Relaxed structures from a DFT study of Zr on Rh's site at the coherent twin boundary on (111) in Rh (Fm-3m)

They can include metastable forms and reference structures, such as a clean host or a free molecule. Learned potentials proposed many of the starting structures, and made any amorphous part.

A guest at one site (Rh191Zr), relaxed in r2SCAN:
192
Lattice="8.0634 -4.6554 0 0 9.3109 0 0 0 35.1183" pbc="T T T"
Rh 5.376 -3.104 2.182
Rh 1.344 -0.775 2.178
Rh 4.031 -0.775 2.178
Rh 6.717 -0.775 2.182
Rh 0.001 1.552 2.178
Rh 2.688 1.552 2.187
Rh 5.374 1.552 2.178
Rh 1.345 3.878 2.178
Rh 4.031 3.878 2.178
Rh 6.722 3.881 2.182
Rh 0 6.207 2.182
Rh 2.688 6.205 2.182
Rh 8.043 -1.54 4.346
Rh 5.396 3.115 4.346
Rh 2.688 7.735 4.346
Rh 6.724 -3.874 4.381
Rh 5.369 -1.55 4.381
Rh 1.344 0.776 4.38
Rh 4.031 0.776 4.38
Rh 6.715 0.781 4.381
Rh 2.688 3.103 4.38
Rh 1.342 5.425 4.381
Rh 4.034 5.425 4.381
Rh 0.007 7.761 4.381
Rh 6.717 -2.325 6.566
Rh 0.006 0.003 6.575
Rh 2.688 -0.016 6.555
Rh 5.37 0.003 6.575
Rh 8.06 0.001 6.566
Rh 1.33 2.336 6.555
Rh 4.046 2.336 6.555
Rh 6.722 2.331 6.566
Rh 2.688 4.649 6.575
Rh 5.379 4.656 6.566
Rh 1.345 6.98 6.566
Rh 4.03 6.98 6.566
Rh 5.376 -3.104 8.777
Rh 8.033 -3.104 8.777
Rh 4.047 -0.802 8.777
Rh 6.719 -0.776 8.777
Zr 2.688 1.552 8.777
Rh 5.406 1.552 8.777
Rh 1.329 3.906 8.777
Rh 4.047 3.906 8.777
Rh 6.72 3.88 8.777
Rh 0 6.207 8.777
Rh 2.688 6.207 8.777
Rh 1.328 8.509 8.777
Rh 6.717 -2.325 10.988
Rh 0.006 0.003 10.98
Rh 2.688 -0.016 10.999
Rh 5.37 0.003 10.98
Rh 8.06 0.001 10.988
Rh 1.33 2.336 10.999
Rh 4.046 2.336 10.999
Rh 6.722 2.331 10.988
Rh 2.688 4.649 10.98
Rh 5.379 4.656 10.988
Rh 1.345 6.98 10.988
Rh 4.03 6.98 10.988
Rh 6.724 -3.874 13.174
Rh 5.369 -1.55 13.174
Rh 8.043 -1.54 13.208
Rh 1.344 0.776 13.174
Rh 4.031 0.776 13.174
Rh 6.715 0.781 13.174
Rh 2.688 3.103 13.174
Rh 5.396 3.115 13.208
Rh 1.342 5.425 13.174
Rh 4.034 5.425 13.174
Rh 2.688 7.735 13.208
Rh 0.007 7.761 13.174
Rh 5.376 -3.104 15.372
Rh 1.344 -0.775 15.377
Rh 4.031 -0.775 15.377
Rh 6.717 -0.775 15.373
Rh 0.001 1.552 15.377
Rh 2.688 1.552 15.367
Rh 5.374 1.552 15.377
Rh 1.345 3.878 15.377
Rh 4.031 3.878 15.377
Rh 6.722 3.881 15.373
Rh 0 6.207 15.372
Rh 2.688 6.205 15.373
Rh 6.719 -2.327 17.569
Rh 2.688 0.001 17.567
Rh 5.377 -0.001 17.563
Rh 8.063 0 17.569
Rh 1.344 2.327 17.567
Rh 4.031 2.327 17.567
Rh 6.72 2.328 17.569
Rh 2.688 4.657 17.563
Rh 5.376 4.656 17.569
Rh 8.062 4.655 17.563
Rh 1.344 6.982 17.569
Rh 4.032 6.982 17.569
Rh 6.72 -3.88 19.759
Rh 2.688 -1.552 19.76
Rh 5.375 -1.552 19.759
Rh 1.345 0.777 19.761
Rh 4.03 0.777 19.761
Rh 6.719 0.776 19.759
Rh 0 3.103 19.76
Rh 2.688 3.102 19.761
Rh 5.375 3.103 19.76
Rh 1.344 5.431 19.759
Rh 4.032 5.431 19.759
Rh 0 7.759 19.759
Rh 5.376 -3.104 21.954
Rh 1.344 -0.776 21.954
Rh 4.032 -0.776 21.954
Rh 6.719 -0.776 21.953
Rh 0 1.552 21.954
Rh 2.688 1.552 21.956
Rh 5.376 1.552 21.954
Rh 1.344 3.88 21.954
Rh 4.032 3.88 21.954
Rh 6.72 3.88 21.953
Rh 0 6.207 21.954
Rh 2.688 6.207 21.953
Rh 4.032 -2.328 24.139
Rh 6.72 -2.328 24.139
Rh 0 0 24.139
Rh 2.688 0 24.139
Rh 5.376 0 24.139
Rh 1.344 2.328 24.139
Rh 4.031 2.328 24.139
Rh 6.72 2.328 24.139
Rh 0 4.655 24.139
Rh 2.688 4.656 24.139
Rh 5.376 4.655 24.139
Rh 1.344 6.983 24.139
Rh 6.719 -3.879 26.336
Rh 2.688 -1.552 26.336
Rh 5.376 -1.552 26.336
Rh 1.344 0.776 26.336
Rh 4.031 0.776 26.336
Rh 6.72 0.776 26.336
Rh 0 3.104 26.336
Rh 2.688 3.103 26.336
Rh 5.376 3.104 26.336
Rh 1.344 5.431 26.336
Rh 4.032 5.431 26.336
Rh 0 7.759 26.336
Rh 4.032 -2.328 28.534
Rh 6.72 -2.328 28.534
Rh 0 0 28.534
Rh 2.688 0 28.534
Rh 5.376 0 28.534
Rh 1.344 2.328 28.534
Rh 4.031 2.328 28.534
Rh 6.72 2.328 28.534
Rh 0 4.655 28.534
Rh 2.688 4.656 28.534
Rh 5.376 4.655 28.534
Rh 1.344 6.983 28.534
Rh 5.376 -3.104 30.719
Rh 1.344 -0.776 30.719
Rh 4.032 -0.776 30.719
Rh 6.719 -0.776 30.72
Rh 0 1.552 30.719
Rh 2.688 1.552 30.717
Rh 5.376 1.552 30.719
Rh 1.344 3.88 30.719
Rh 4.032 3.88 30.719
Rh 6.72 3.88 30.72
Rh 0 6.207 30.719
Rh 2.688 6.207 30.72
Rh 6.72 -3.88 32.914
Rh 2.688 -1.552 32.913
Rh 5.375 -1.552 32.914
Rh 1.345 0.777 32.912
Rh 4.03 0.777 32.912
Rh 6.719 0.776 32.914
Rh 0 3.103 32.913
Rh 2.688 3.102 32.912
Rh 5.375 3.103 32.913
Rh 1.344 5.431 32.914
Rh 4.032 5.431 32.914
Rh 0 7.759 32.914
Rh 6.719 -2.327 35.104
Rh 2.688 0.001 35.106
Rh 5.377 -0.001 35.11
Rh 8.063 0 35.104
Rh 1.344 2.327 35.106
Rh 4.031 2.327 35.106
Rh 6.72 2.328 35.104
Rh 2.688 4.657 35.11
Rh 5.376 4.656 35.104
Rh 8.062 4.655 35.11
Rh 1.344 6.982 35.104
Rh 4.032 6.982 35.104

A guest at one site (Rh191Zr), relaxed in r2SCAN:
192
Lattice="8.0634 -4.6554 0 0 9.3109 0 0 0 35.1183" pbc="T T T"
Rh 5.358 -3.093 2.153
Rh 1.343 -0.775 2.181
Rh 4.027 -0.771 2.185
Rh 6.718 -0.782 2.185
Rh 0 1.551 2.181
Rh 2.705 1.562 2.153
Rh 5.382 1.554 2.185
Rh 1.345 3.873 2.185
Rh 4.036 3.884 2.185
Rh 6.72 3.88 2.181
Rh 0 6.187 2.153
Rh 2.682 6.209 2.185
Rh 6.706 -3.871 4.358
Rh 5.371 -1.55 4.38
Rh 2.682 -1.548 4.39
Rh 1.358 0.784 4.358
Rh 4.035 0.78 4.38
Rh 6.721 0.771 4.38
Rh 0 3.096 4.39
Rh 2.693 3.105 4.38
Rh 5.382 3.107 4.39
Rh 1.343 5.426 4.38
Rh 4.028 5.435 4.38
Rh 0 7.743 4.358
Rh 4.032 -2.328 6.576
Rh 6.709 -2.311 6.576
Zr 0 0 6.617
Rh 2.708 0 6.576
Rh 5.376 0 6.576
Rh 1.354 2.345 6.576
Rh 4.031 2.328 6.576
Rh 6.71 2.31 6.576
Rh 0 4.656 6.576
Rh 2.688 4.655 6.576
Rh 5.356 4.656 6.576
Rh 1.353 6.966 6.576
Rh 5.381 -3.107 8.78
Rh 1.382 -0.798 8.815
Rh 4.038 -0.775 8.785
Rh 6.716 -0.771 8.785
Rh 2.682 1.549 8.78
Rh 5.373 1.546 8.785
Rh 0 1.596 8.815
Rh 1.348 3.884 8.785
Rh 4.026 3.88 8.785
Rh 6.681 3.858 8.815
Rh 0 6.214 8.78
Rh 2.69 6.201 8.785
Rh 4.029 -2.326 10.989
Rh 6.711 -2.328 10.998
Rh 0 0 10.982
Rh 2.692 0.008 10.998
Rh 5.376 0 10.991
Rh 1.353 2.328 10.998
Rh 4.034 2.329 10.989
Rh 6.724 2.32 10.998
Rh 0 4.653 10.989
Rh 2.688 4.655 10.991
Rh 5.371 4.663 10.998
Rh 1.34 6.976 10.998
Rh 6.72 -3.88 13.175
Rh 2.688 -1.552 13.178
Rh 5.373 -1.551 13.178
Rh 1.343 0.776 13.175
Rh 4.034 0.777 13.178
Rh 6.72 0.773 13.178
Rh 0 3.104 13.178
Rh 2.69 3.105 13.178
Rh 5.375 3.103 13.178
Rh 1.344 5.429 13.178
Rh 4.03 5.433 13.178
Rh 0 7.76 13.175
Rh 5.375 -3.104 15.371
Rh 1.344 -0.776 15.371
Rh 4.032 -0.776 15.371
Rh 6.719 -0.776 15.371
Rh 0 1.551 15.371
Rh 2.688 1.552 15.371
Rh 5.376 1.552 15.371
Rh 1.344 3.879 15.371
Rh 4.032 3.88 15.371
Rh 6.72 3.88 15.371
Rh 0 6.207 15.371
Rh 2.688 6.207 15.371
Rh 4.032 -2.328 17.564
Rh 6.72 -2.328 17.565
Rh 0 0 17.564
Rh 2.687 0 17.565
Rh 5.376 0 17.564
Rh 1.344 2.327 17.565
Rh 4.032 2.328 17.564
Rh 6.72 2.328 17.565
Rh 0 4.655 17.564
Rh 2.688 4.655 17.564
Rh 5.376 4.656 17.565
Rh 1.344 6.983 17.565
Rh 6.72 -3.88 19.758
Rh 2.688 -1.552 19.757
Rh 5.376 -1.552 19.757
Rh 1.344 0.776 19.758
Rh 4.032 0.776 19.757
Rh 6.719 0.776 19.757
Rh 0 3.104 19.757
Rh 2.688 3.104 19.757
Rh 5.376 3.104 19.757
Rh 1.344 5.431 19.757
Rh 4.032 5.431 19.757
Rh 0 7.759 19.758
Rh 5.376 -3.104 21.951
Rh 1.344 -0.776 21.952
Rh 4.032 -0.776 21.951
Rh 6.72 -0.776 21.951
Rh 0 1.552 21.952
Rh 2.688 1.552 21.951
Rh 5.375 1.552 21.951
Rh 1.344 3.88 21.951
Rh 4.032 3.879 21.951
Rh 6.72 3.88 21.952
Rh 0 6.207 21.951
Rh 2.688 6.207 21.951
Rh 4.032 -2.328 24.136
Rh 6.72 -2.328 24.136
Rh 0 0 24.136
Rh 2.688 0 24.136
Rh 5.376 0 24.136
Rh 1.344 2.328 24.136
Rh 4.032 2.328 24.136
Rh 6.719 2.328 24.136
Rh 0 4.655 24.136
Rh 2.688 4.655 24.136
Rh 5.376 4.655 24.136
Rh 1.344 6.983 24.136
Rh 6.72 -3.88 26.334
Rh 2.688 -1.552 26.334
Rh 5.376 -1.552 26.334
Rh 1.343 0.776 26.334
Rh 4.032 0.776 26.334
Rh 6.72 0.776 26.334
Rh 0 3.104 26.334
Rh 2.688 3.104 26.334
Rh 5.375 3.103 26.334
Rh 1.344 5.431 26.334
Rh 4.032 5.431 26.334
Rh 0 7.76 26.334
Rh 4.031 -2.327 28.532
Rh 6.719 -2.327 28.531
Rh 0 0 28.53
Rh 2.688 0 28.531
Rh 5.376 0 28.531
Rh 1.344 2.328 28.531
Rh 4.032 2.328 28.532
Rh 6.719 2.327 28.531
Rh 0 4.655 28.532
Rh 2.688 4.655 28.531
Rh 5.375 4.655 28.531
Rh 1.344 6.983 28.531
Rh 5.376 -3.104 30.716
Rh 1.343 -0.775 30.715
Rh 4.031 -0.776 30.717
Rh 6.72 -0.776 30.717
Rh 0 1.551 30.715
Rh 2.687 1.552 30.716
Rh 5.376 1.552 30.717
Rh 1.344 3.879 30.717
Rh 4.032 3.88 30.717
Rh 6.721 3.88 30.715
Rh 0 6.208 30.716
Rh 2.688 6.208 30.717
Rh 6.72 -3.88 32.91
Rh 2.689 -1.552 32.913
Rh 5.375 -1.551 32.909
Rh 1.344 0.776 32.91
Rh 4.033 0.777 32.909
Rh 6.72 0.775 32.909
Rh 0 3.105 32.913
Rh 2.689 3.104 32.909
Rh 5.374 3.103 32.913
Rh 1.344 5.43 32.909
Rh 4.031 5.432 32.909
Rh 0 7.759 32.91
Rh 4.03 -2.327 35.105
Rh 6.72 -2.328 35.1
Rh 0 0 35.108
Rh 2.687 -0.001 35.1
Rh 5.376 0 35.105
Rh 1.343 2.328 35.1
Rh 4.033 2.328 35.105
Rh 6.719 2.328 35.1
Rh 0 4.654 35.105
Rh 2.688 4.655 35.105
Rh 5.376 4.655 35.1
Rh 1.344 6.984 35.1

A guest at one site (Rh191Zr), relaxed in r2SCAN:
192
Lattice="8.0634 -4.6554 0 0 9.3109 0 0 0 35.1183" pbc="T T T"
Rh 5.372 -3.1 2.185
Rh 8.047 -3.094 2.156
Rh 4.026 -0.772 2.193
Rh 6.715 -0.775 2.185
Rh 2.705 1.561 2.156
Rh 5.379 1.555 2.185
Rh 1.344 3.873 2.193
Rh 4.037 3.881 2.185
Rh 6.726 3.883 2.193
Rh 0.001 6.202 2.185
Rh 2.687 6.202 2.185
Rh 1.344 8.516 2.156
Rh 5.375 -1.552 4.39
Rh 8.052 -1.533 4.39
Zr 1.344 0.776 4.383
Rh 4.053 0.777 4.39
Rh 6.72 0.776 4.389
Rh 2.699 3.122 4.39
Rh 5.376 3.104 4.39
Rh 8.053 3.085 4.39
Rh 1.344 5.431 4.39
Rh 4.032 5.431 4.389
Rh 6.698 5.432 4.39
Rh 2.698 7.74 4.39
Rh 4.036 -2.329 6.585
Rh 6.725 -2.331 6.577
Rh 2.699 -0.006 6.612
Rh 5.379 -0.004 6.585
Rh 1.344 2.34 6.612
Rh 4.026 2.325 6.577
Rh 6.715 2.327 6.585
Rh 8.052 4.649 6.612
Rh 0.001 4.66 6.585
Rh 2.686 4.66 6.585
Rh 5.372 4.652 6.585
Rh 1.344 6.989 6.577
Rh 8.061 -3.102 8.792
Rh 4.048 -0.785 8.82
Rh 6.725 -0.776 8.785
Rh 5.373 1.547 8.785
Rh 2.69 1.553 8.792
Rh 8.061 1.557 8.785
Rh 1.344 3.898 8.82
Rh 4.026 3.879 8.785
Rh 6.703 3.87 8.82
Rh 2.69 6.212 8.785
Rh 5.378 6.203 8.785
Rh 1.344 8.533 8.792
Rh 4.034 -2.33 10.992
Rh 6.719 -2.328 10.989
Rh 0 0 10.988
Rh 2.688 0 10.988
Rh 5.378 -0.001 10.992
Rh 1.344 2.328 10.988
Rh 4.032 2.328 10.989
Rh 6.717 2.326 10.992
Rh 0 4.658 10.992
Rh 2.688 4.658 10.992
Rh 5.373 4.654 10.992
Rh 1.344 6.983 10.989
Rh 6.72 -3.879 13.176
Rh 2.687 -1.552 13.176
Rh 5.375 -1.552 13.177
Rh 1.344 0.776 13.173
Rh 4.032 0.776 13.176
Rh 6.72 0.776 13.173
Rh 0 3.103 13.176
Rh 2.688 3.103 13.176
Rh 5.376 3.104 13.177
Rh 1.344 5.431 13.177
Rh 4.032 5.431 13.173
Rh 0.001 7.759 13.176
Rh 5.376 -3.104 15.37
Rh 1.344 -0.776 15.369
Rh 4.032 -0.776 15.369
Rh 6.72 -0.777 15.37
Rh 0 1.552 15.369
Rh 2.688 1.552 15.369
Rh 5.375 1.552 15.37
Rh 1.344 3.88 15.369
Rh 4.032 3.879 15.37
Rh 6.719 3.879 15.369
Rh 0 6.208 15.37
Rh 2.687 6.208 15.37
Rh 4.032 -2.328 17.562
Rh 6.72 -2.328 17.563
Rh 0 0 17.562
Rh 2.688 0 17.562
Rh 5.376 0 17.562
Rh 1.344 2.328 17.562
Rh 4.031 2.328 17.563
Rh 6.719 2.328 17.562
Rh 0 4.656 17.562
Rh 2.688 4.656 17.562
Rh 5.376 4.655 17.562
Rh 1.344 6.983 17.563
Rh 6.72 -3.879 19.755
Rh 2.688 -1.552 19.755
Rh 5.376 -1.552 19.755
Rh 1.344 0.776 19.756
Rh 4.032 0.776 19.755
Rh 6.72 0.776 19.755
Rh 0 3.104 19.755
Rh 2.688 3.104 19.755
Rh 5.376 3.104 19.755
Rh 1.344 5.431 19.755
Rh 4.032 5.431 19.755
Rh 0 7.759 19.755
Rh 5.376 -3.104 21.949
Rh 1.344 -0.776 21.949
Rh 4.032 -0.776 21.949
Rh 6.72 -0.776 21.949
Rh 0 1.552 21.949
Rh 2.688 1.552 21.949
Rh 5.376 1.552 21.949
Rh 1.344 3.88 21.949
Rh 4.032 3.879 21.949
Rh 6.719 3.879 21.949
Rh 0 6.207 21.949
Rh 2.688 6.207 21.949
Rh 4.032 -2.328 24.134
Rh 6.719 -2.327 24.133
Rh 0 0 24.134
Rh 2.688 0 24.134
Rh 5.376 0 24.134
Rh 1.344 2.327 24.134
Rh 4.032 2.328 24.133
Rh 6.719 2.328 24.134
Rh 0 4.656 24.134
Rh 2.688 4.656 24.134
Rh 5.375 4.655 24.134
Rh 1.344 6.983 24.133
Rh 6.72 -3.879 26.331
Rh 2.688 -1.552 26.331
Rh 5.375 -1.552 26.333
Rh 1.344 0.776 26.329
Rh 4.032 0.776 26.331
Rh 6.72 0.776 26.331
Rh 0 3.103 26.331
Rh 2.688 3.103 26.331
Rh 5.376 3.104 26.333
Rh 1.344 5.431 26.333
Rh 4.032 5.431 26.331
Rh 0 7.759 26.331
Rh 4.032 -2.327 28.53
Rh 6.72 -2.328 28.529
Rh 0.001 0.001 28.527
Rh 2.687 0.001 28.527
Rh 5.375 0 28.53
Rh 1.344 2.327 28.527
Rh 4.032 2.328 28.529
Rh 6.72 2.328 28.53
Rh 0 4.655 28.53
Rh 2.688 4.655 28.53
Rh 5.376 4.655 28.53
Rh 1.344 6.983 28.529
Rh 5.375 -3.103 30.713
Rh 1.344 -0.776 30.713
Rh 4.033 -0.776 30.717
Rh 6.718 -0.775 30.713
Rh 0 1.552 30.713
Rh 2.688 1.552 30.713
Rh 5.377 1.552 30.713
Rh 1.344 3.881 30.717
Rh 4.033 3.88 30.713
Rh 6.719 3.879 30.717
Rh 0 6.206 30.713
Rh 2.688 6.206 30.713
Rh 6.72 -3.88 32.904
Rh 2.688 -1.551 32.904
Rh 5.374 -1.551 32.909
Rh 1.344 0.776 32.912
Rh 4.031 0.776 32.904
Rh 6.72 0.776 32.91
Rh 0 3.103 32.904
Rh 2.687 3.103 32.904
Rh 5.378 3.105 32.909
Rh 1.344 5.429 32.909
Rh 4.032 5.431 32.91
Rh 0 7.759 32.904
Rh 6.701 -2.317 35.074
Rh 0 0 35.101
Rh 2.688 0 35.101
Rh 5.371 0.004 35.108
Rh 8.062 -0.006 35.108
Rh 1.344 2.327 35.101
Rh 4.051 2.339 35.074
Rh 6.726 2.329 35.108
Rh 2.689 4.649 35.108
Rh 5.38 4.66 35.108
Rh 1.344 6.961 35.074
Rh 4.026 6.985 35.108

A guest at one site (Rh191Zr), relaxed in r2SCAN:
192
Lattice="8.0634 -4.6554 0 0 9.3109 0 0 0 35.1183" pbc="T T T"
Rh 0.006 0.004 -0.002
Rh 5.369 0.004 -0.002
Rh 2.688 4.648 -0.002
Rh 5.376 -3.104 2.194
Rh 8.042 -3.104 2.193
Rh 4.043 -0.794 2.193
Rh 6.72 -0.776 2.194
Zr 2.688 1.552 2.191
Rh 5.397 1.551 2.193
Rh 1.334 3.898 2.193
Rh 4.042 3.898 2.193
Rh 6.72 3.88 2.194
Rh 0 6.207 2.194
Rh 2.688 6.207 2.194
Rh 1.333 8.517 2.193
Rh 5.38 -1.553 4.398
Rh 2.688 -1.545 4.389
Rh 1.328 0.767 4.425
Rh 4.048 0.767 4.425
Rh 6.723 0.773 4.398
Rh 0.006 3.1 4.389
Rh 2.688 3.122 4.425
Rh 5.37 3.1 4.389
Rh 8.059 3.102 4.398
Rh 1.345 5.436 4.398
Rh 4.031 5.436 4.398
Rh 6.716 5.428 4.398
Rh 4.033 -2.321 6.585
Rh 6.724 -2.332 6.585
Rh 2.688 0.001 6.592
Rh 5.395 -0.011 6.618
Rh 1.345 2.327 6.592
Rh 4.031 2.327 6.592
Rh 6.715 2.323 6.585
Rh 8.044 4.644 6.618
Rh 0.006 4.654 6.585
Rh 2.688 4.678 6.618
Rh 5.369 4.654 6.585
Rh 1.342 6.99 6.585
Rh 5.376 -3.104 8.787
Rh 1.344 -0.776 8.794
Rh 4.032 -0.776 8.794
Rh 6.719 -0.775 8.789
Rh -0.001 1.552 8.794
Rh 2.688 1.552 8.786
Rh 5.376 1.552 8.794
Rh 1.344 3.88 8.794
Rh 4.032 3.88 8.794
Rh 6.72 3.88 8.789
Rh 0 6.207 8.787
Rh 2.688 6.206 8.789
Rh 6.719 -2.326 10.987
Rh 0 0 10.99
Rh 2.688 0.001 10.988
Rh 5.376 0 10.99
Rh 8.062 0 10.987
Rh 1.344 2.327 10.988
Rh 4.031 2.327 10.988
Rh 6.72 2.329 10.987
Rh 2.688 4.655 10.99
Rh 5.377 4.655 10.987
Rh 1.345 6.982 10.987
Rh 4.031 6.982 10.987
Rh 6.719 -3.88 13.173
Rh 2.688 -1.552 13.172
Rh 5.376 -1.552 13.173
Rh 1.344 0.776 13.173
Rh 4.032 0.776 13.173
Rh 6.72 0.776 13.173
Rh 0 3.104 13.172
Rh 2.688 3.104 13.173
Rh 5.376 3.104 13.172
Rh 1.344 5.432 13.173
Rh 4.032 5.432 13.173
Rh 0 7.759 13.173
Rh 5.376 -3.104 15.367
Rh 1.344 -0.776 15.367
Rh 4.032 -0.776 15.367
Rh 6.719 -0.776 15.366
Rh 0 1.552 15.367
Rh 2.688 1.552 15.366
Rh 5.376 1.552 15.367
Rh 1.344 3.879 15.367
Rh 4.032 3.879 15.367
Rh 6.72 3.88 15.366
Rh 0 6.207 15.367
Rh 2.688 6.207 15.366
Rh 4.031 -2.328 17.56
Rh 6.72 -2.327 17.56
Rh 0 0 17.56
Rh 2.688 0 17.56
Rh 5.376 0 17.56
Rh 1.344 2.328 17.56
Rh 4.032 2.328 17.56
Rh 6.719 2.328 17.56
Rh 0 4.655 17.56
Rh 2.688 4.656 17.56
Rh 5.376 4.655 17.56
Rh 1.344 6.983 17.56
Rh 6.72 -3.88 19.752
Rh 2.688 -1.552 19.753
Rh 5.376 -1.552 19.752
Rh 1.344 0.776 19.752
Rh 4.032 0.776 19.752
Rh 6.719 0.776 19.752
Rh 0 3.104 19.753
Rh 2.688 3.104 19.752
Rh 5.376 3.104 19.753
Rh 1.344 5.431 19.752
Rh 4.032 5.431 19.752
Rh 0 7.759 19.752
Rh 5.376 -3.104 21.946
Rh 1.344 -0.776 21.946
Rh 4.031 -0.776 21.946
Rh 6.719 -0.776 21.946
Rh 0 1.552 21.946
Rh 2.688 1.552 21.946
Rh 5.376 1.552 21.946
Rh 1.344 3.879 21.946
Rh 4.032 3.879 21.946
Rh 6.72 3.88 21.946
Rh 0 6.207 21.946
Rh 2.688 6.207 21.946
Rh 4.032 -2.328 24.132
Rh 6.72 -2.328 24.132
Rh 0 0 24.132
Rh 2.688 0 24.13
Rh 5.376 0 24.132
Rh 1.344 2.328 24.13
Rh 4.032 2.328 24.13
Rh 6.72 2.328 24.132
Rh 0 4.655 24.132
Rh 2.688 4.656 24.132
Rh 5.376 4.655 24.132
Rh 1.344 6.983 24.132
Rh 6.72 -3.879 26.329
Rh 2.688 -1.551 26.329
Rh 5.375 -1.552 26.329
Rh 1.345 0.777 26.327
Rh 4.031 0.777 26.327
Rh 6.719 0.776 26.329
Rh 0.001 3.103 26.329
Rh 2.688 3.102 26.327
Rh 5.375 3.103 26.329
Rh 1.344 5.431 26.329
Rh 4.032 5.431 26.329
Rh 0 7.759 26.329
Rh 6.719 -2.327 28.525
Rh 2.688 0 28.526
Rh 5.377 -0.001 28.529
Rh 8.062 0.001 28.525
Rh 1.344 2.327 28.526
Rh 4.031 2.327 28.526
Rh 6.72 2.328 28.525
Rh 2.688 4.657 28.529
Rh 5.377 4.656 28.525
Rh 8.062 4.655 28.529
Rh 1.344 6.982 28.525
Rh 4.032 6.982 28.525
Rh 5.376 -3.104 30.713
Rh 1.344 -0.776 30.708
Rh 4.032 -0.776 30.708
Rh 6.718 -0.775 30.713
Rh 0 1.552 30.708
Rh 2.688 1.552 30.715
Rh 5.375 1.552 30.708
Rh 1.344 3.879 30.708
Rh 4.031 3.879 30.708
Rh 6.721 3.88 30.713
Rh 0 6.207 30.713
Rh 2.688 6.206 30.713
Rh 6.724 -3.875 32.912
Rh 5.369 -1.55 32.912
Rh 8.045 -1.541 32.879
Rh 1.344 0.776 32.906
Rh 4.031 0.776 32.906
Rh 6.715 0.78 32.912
Rh 2.688 3.103 32.906
Rh 5.394 3.114 32.879
Rh 1.342 5.425 32.912
Rh 4.033 5.425 32.912
Rh 2.688 7.737 32.879
Rh 0.006 7.761 32.912
Rh 6.716 -2.324 35.107
Rh 2.688 -0.019 35.08
Rh 8.058 0.001 35.107
Rh 1.328 2.337 35.08
Rh 4.048 2.337 35.08
Rh 6.723 2.331 35.107
Rh 5.381 4.657 35.107
Rh 1.345 6.978 35.107
Rh 4.03 6.978 35.107
